Relaxed structures: La2PdGa10

The outermost plane of Ga on both faces of a (101) film of La2PdGa10 was replaced by Al, Ge or In. The film has 39 atoms in its cell. They relaxed, at the in-plane lattice that an earlier step gave it.

A (101) film of La2PdGa10, about 13 Å thick (on the ordered crystal's own axes), relaxed in PBEsol:
39
Lattice="4.3777 0 0 -2.1888 13.1431 0 0 0 25.5074" pbc="T T F"
Ga 0 0.942 6.579
Ga 2.189 2.31 6.603
Ga 2.189 4.794 7.08
Ga 0 6.178 7.215
La 2.189 8.592 8.011
Ga 0 11.025 7.962
Pd 2.189 12.352 8.373
Ga 2.189 0.584 8.594
La 0 3.06 9.155
Ga 2.189 5.621 9.507
Ga 0 6.976 9.754
Ga 0 9.384 10.155
Ga 2.189 10.731 10.344
Ga 0 0.18 10.741
Ga 2.189 1.546 11.007
Ga 2.189 3.935 11.454
Ga 0 5.292 11.696
La 2.189 7.971 12.166
Ga 0 10.373 12.535
Pd 2.189 11.685 12.754
Ga 0 12.997 12.973
La 0 2.256 13.341
Ga 2.189 4.935 13.812
Ga 0 6.292 14.053
Ga 0 8.681 14.5
Ga 2.189 10.047 14.767
Ga 2.189 12.639 15.164
Ga 2.189 0.842 15.353
Ga 2.189 3.251 15.754
Ga 0 4.605 16.001
La 2.189 7.167 16.352
Ga 0 9.642 16.913
Pd 2.189 11.017 17.135
La 0 1.635 17.497
Ga 0 12.345 17.545
Ga 2.189 4.049 18.293
Ga 0 5.433 18.428
Ga 0 7.917 18.905
Ga 2.189 9.285 18.928

A (101) film of La2PdGa10, about 13 Å thick (on the ordered crystal's own axes), relaxed in r2SCAN:
39
Lattice="4.3777 0 0 -2.1888 13.1431 0 0 0 25.5074" pbc="T T F"
Ga 0 0.947 6.512
Ga 2.189 2.302 6.524
Ga 2.189 4.793 7.01
Ga 0 6.167 7.135
La 2.189 8.617 7.914
Ga 0 11.054 7.895
Pd 2.189 12.374 8.328
Ga 2.189 0.6 8.549
La 0 3.075 9.1
Ga 2.189 5.627 9.45
Ga 0 6.98 9.701
Ga 0 9.398 10.12
Ga 2.189 10.745 10.313
Ga 0 0.177 10.718
Ga 2.189 1.545 10.992
Ga 2.189 3.951 11.435
Ga 0 5.306 11.68
La 2.189 7.966 12.152
Ga 0 10.373 12.524
Pd 2.189 11.685 12.754
Ga 0 12.997 12.984
La 0 2.261 13.356
Ga 2.189 4.921 13.827
Ga 0 6.276 14.072
Ga 0 8.682 14.516
Ga 2.189 10.05 14.79
Ga 2.189 12.625 15.195
Ga 2.189 0.829 15.388
Ga 2.189 3.246 15.807
Ga 0 4.6 16.058
La 2.189 7.152 16.408
Ga 0 9.626 16.958
Pd 2.189 10.996 17.179
La 0 1.61 17.593
Ga 0 12.316 17.613
Ga 2.189 4.059 18.373
Ga 0 5.433 18.497
Ga 0 7.925 18.984
Ga 2.189 9.279 18.995

A (101) film of La2PdGa10, about 13 Å thick (on the ordered crystal's own axes), with Al for the outermost Ga, relaxed in PBEsol:
39
Lattice="4.3777 0 0 -2.1888 13.1431 0 0 0 25.3365" pbc="T T F"
Al 2.189 2.367 6.445
Al 0 0.872 6.531
Ga 2.189 4.85 7.005
Ga 0 6.214 7.156
La 2.189 8.579 7.941
Ga 0 11.014 7.877
Pd 2.189 12.32 8.289
Ga 2.189 0.602 8.429
La 0 3.066 9.048
Ga 2.189 5.63 9.437
Ga 0 6.982 9.699
Ga 0 9.385 10.093
Ga 2.189 10.719 10.277
Ga 0 0.171 10.643
Ga 2.189 1.534 10.879
Ga 2.189 3.922 11.361
Ga 0 5.283 11.622
La 2.189 7.972 12.098
Ga 0 10.37 12.472
Pd 2.189 11.685 12.668
Ga 0 13 12.864
La 0 2.254 13.239
Ga 2.189 4.944 13.714
Ga 0 6.305 13.975
Ga 0 8.693 14.457
Ga 2.189 10.056 14.693
Ga 2.189 12.651 15.06
Ga 2.189 0.841 15.243
Ga 2.189 3.245 15.637
Ga 0 4.597 15.9
La 2.189 7.161 16.288
Ga 0 9.625 16.907
Pd 2.189 11.05 17.047
La 0 1.647 17.395
Ga 0 12.356 17.46
Ga 2.189 4.013 18.18
Ga 0 5.377 18.332
Al 2.189 9.355 18.806
Al 0 7.86 18.891

A (101) film of La2PdGa10, about 13 Å thick (on the ordered crystal's own axes), with Al for the outermost Ga, relaxed in r2SCAN:
39
Lattice="4.3777 0 0 -2.1888 13.1431 0 0 0 25.3365" pbc="T T F"
Al 2.189 2.361 6.355
Al 0 0.872 6.465
Ga 2.189 4.845 6.931
Ga 0 6.204 7.077
La 2.189 8.606 7.845
Ga 0 11.045 7.813
Pd 2.189 12.341 8.245
Ga 2.189 0.621 8.365
La 0 3.079 8.989
Ga 2.189 5.636 9.373
Ga 0 6.988 9.645
Ga 0 9.399 10.064
Ga 2.189 10.734 10.246
Ga 0 0.169 10.622
Ga 2.189 1.535 10.856
Ga 2.189 3.941 11.337
Ga 0 5.301 11.606
La 2.189 7.967 12.084
Ga 0 10.369 12.467
Pd 2.189 11.685 12.668
Ga 0 13.001 12.87
La 0 2.26 13.252
Ga 2.189 4.926 13.73
Ga 0 6.286 13.999
Ga 0 8.692 14.481
Ga 2.189 10.058 14.715
Ga 2.189 12.636 15.09
Ga 2.189 0.828 15.272
Ga 2.189 3.238 15.691
Ga 0 4.591 15.963
La 2.189 7.148 16.348
Ga 0 9.606 16.972
Pd 2.189 11.029 17.092
La 0 1.621 17.492
Ga 0 12.325 17.524
Ga 2.189 4.023 18.26
Ga 0 5.382 18.405
Al 2.189 9.355 18.871
Al 0 7.866 18.982

A (101) film of La2PdGa10, about 13 Å thick (on the ordered crystal's own axes), with Ge for the outermost Ga, relaxed in PBEsol:
39
Lattice="4.3777 0 0 -2.1888 13.1431 0 0 0 25.3365" pbc="T T F"
Ge 0 0.906 6.392
Ge 2.189 2.38 6.643
Ga 2.189 4.858 7.023
Ga 0 6.207 7.147
La 2.189 8.594 7.959
Ga 0 11 7.974
Pd 2.189 12.411 8.289
Ga 2.189 0.579 8.527
La 0 3.081 9.023
Ga 2.189 5.644 9.458
Ga 0 6.99 9.681
Ga 0 9.384 10.141
Ga 2.189 10.743 10.241
Ga 0 0.201 10.692
Ga 2.189 1.574 10.887
Ga 2.189 3.953 11.359
Ga 0 5.295 11.613
La 2.189 7.961 12.109
Ga 0 10.367 12.501
Pd 2.189 11.685 12.668
Ga 0 13.003 12.835
La 0 2.266 13.227
Ga 2.189 4.932 13.723
Ga 0 6.274 13.978
Ga 0 8.652 14.449
Ga 2.189 10.026 14.644
Ga 2.189 12.627 15.096
Ga 2.189 0.843 15.195
Ga 2.189 3.237 15.656
Ga 0 4.583 15.879
La 2.189 7.146 16.314
Ga 0 9.648 16.81
Pd 2.189 10.959 17.047
La 0 1.633 17.378
Ga 0 12.37 17.363
Ga 2.189 4.02 18.189
Ga 0 5.369 18.314
Ge 0 7.847 18.694
Ge 2.189 9.32 18.944

A (101) film of La2PdGa10, about 13 Å thick (on the ordered crystal's own axes), with Ge for the outermost Ga, relaxed in r2SCAN:
39
Lattice="4.3777 0 0 -2.1888 13.1431 0 0 0 25.3365" pbc="T T F"
Ge 0 0.896 6.276
Ge 2.189 2.378 6.569
Ga 2.189 4.857 6.952
Ga 0 6.192 7.075
La 2.189 8.614 7.868
Ga 0 11.028 7.929
Pd 2.189 12.448 8.246
Ga 2.189 0.599 8.475
La 0 3.074 8.95
Ga 2.189 5.645 9.403
Ga 0 6.998 9.633
Ga 0 9.4 10.114
Ga 2.189 10.766 10.201
Ga 0 0.198 10.679
Ga 2.189 1.575 10.865
Ga 2.189 3.97 11.333
Ga 0 5.312 11.596
La 2.189 7.954 12.097
Ga 0 10.366 12.498
Pd 2.189 11.685 12.668
Ga 0 13.004 12.838
La 0 2.273 13.239
Ga 2.189 4.914 13.741
Ga 0 6.257 14.003
Ga 0 8.652 14.471
Ga 2.189 10.029 14.658
Ga 2.189 12.604 15.135
Ga 2.189 0.827 15.223
Ga 2.189 3.229 15.704
Ga 0 4.581 15.933
La 2.189 7.152 16.387
Ga 0 9.628 16.862
Pd 2.189 10.922 17.091
Ga 0 12.342 17.407
La 0 1.612 17.469
Ga 2.189 4.035 18.262
Ga 0 5.37 18.384
Ge 0 7.849 18.767
Ge 2.189 9.331 19.06

A (101) film of La2PdGa10, about 13 Å thick (on the ordered crystal's own axes), with In for the outermost Ga, relaxed in PBEsol:
39
Lattice="4.3777 0 0 -2.1888 13.1431 0 0 0 25.3365" pbc="T T F"
In 0 0.591 6.128
In 2.189 2.458 6.232
Ga 2.189 5.019 6.98
Ga 0 6.31 7.136
Ga 0 11.018 7.928
La 2.189 8.619 7.96
Pd 2.189 12.304 8.331
Ga 2.189 0.589 8.432
La 0 3.072 9.034
Ga 2.189 5.642 9.458
Ga 0 6.993 9.7
Ga 0 9.388 10.121
Ga 2.189 10.721 10.294
Ga 0 0.183 10.646
Ga 2.189 1.554 10.846
Ga 2.189 3.926 11.361
Ga 0 5.283 11.613
La 2.189 7.975 12.116
Ga 0 10.365 12.506
Pd 2.189 11.685 12.668
Ga 0 13.005 12.83
La 0 2.252 13.221
Ga 2.189 4.944 13.724
Ga 0 6.301 13.975
Ga 0 8.672 14.49
Ga 2.189 10.044 14.691
Ga 2.189 12.649 15.042
Ga 2.189 0.839 15.216
Ga 2.189 3.234 15.637
Ga 0 4.585 15.879
La 2.189 7.155 16.303
Ga 0 9.638 16.904
Pd 2.189 11.066 17.005
La 0 1.608 17.377
Ga 0 12.352 17.409
Ga 2.189 3.916 18.201
Ga 0 5.208 18.356
In 0 7.768 19.105
In 2.189 9.636 19.209

A (101) film of La2PdGa10, about 13 Å thick (on the ordered crystal's own axes), with In for the outermost Ga, relaxed in r2SCAN:
39
Lattice="4.3777 0 0 -2.1888 13.1431 0 0 0 25.3365" pbc="T T F"
In 0 0.562 6.049
In 2.189 2.446 6.124
Ga 2.189 5.012 6.909
Ga 0 6.297 7.053
La 2.189 8.652 7.863
Ga 0 11.056 7.872
Pd 2.189 12.336 8.295
Ga 2.189 0.614 8.391
La 0 3.085 8.973
Ga 2.189 5.651 9.396
Ga 0 7.002 9.641
Ga 0 9.404 10.089
Ga 2.189 10.74 10.264
Ga 0 0.184 10.631
Ga 2.189 1.561 10.833
Ga 2.189 3.95 11.338
Ga 0 5.305 11.592
La 2.189 7.967 12.1
Ga 0 10.364 12.495
Pd 2.189 11.685 12.668
Ga 0 13.006 12.841
La 0 2.259 13.236
Ga 2.189 4.921 13.744
Ga 0 6.277 13.999
Ga 0 8.666 14.504
Ga 2.189 10.043 14.705
Ga 2.189 12.63 15.072
Ga 2.189 0.823 15.248
Ga 2.189 3.224 15.695
Ga 0 4.576 15.941
La 2.189 7.142 16.363
Ga 0 9.613 16.945
Pd 2.189 11.034 17.042
La 0 1.574 17.474
Ga 0 12.314 17.465
Ga 2.189 3.93 18.283
Ga 0 5.215 18.427
In 0 7.78 19.213
In 2.189 9.665 19.288
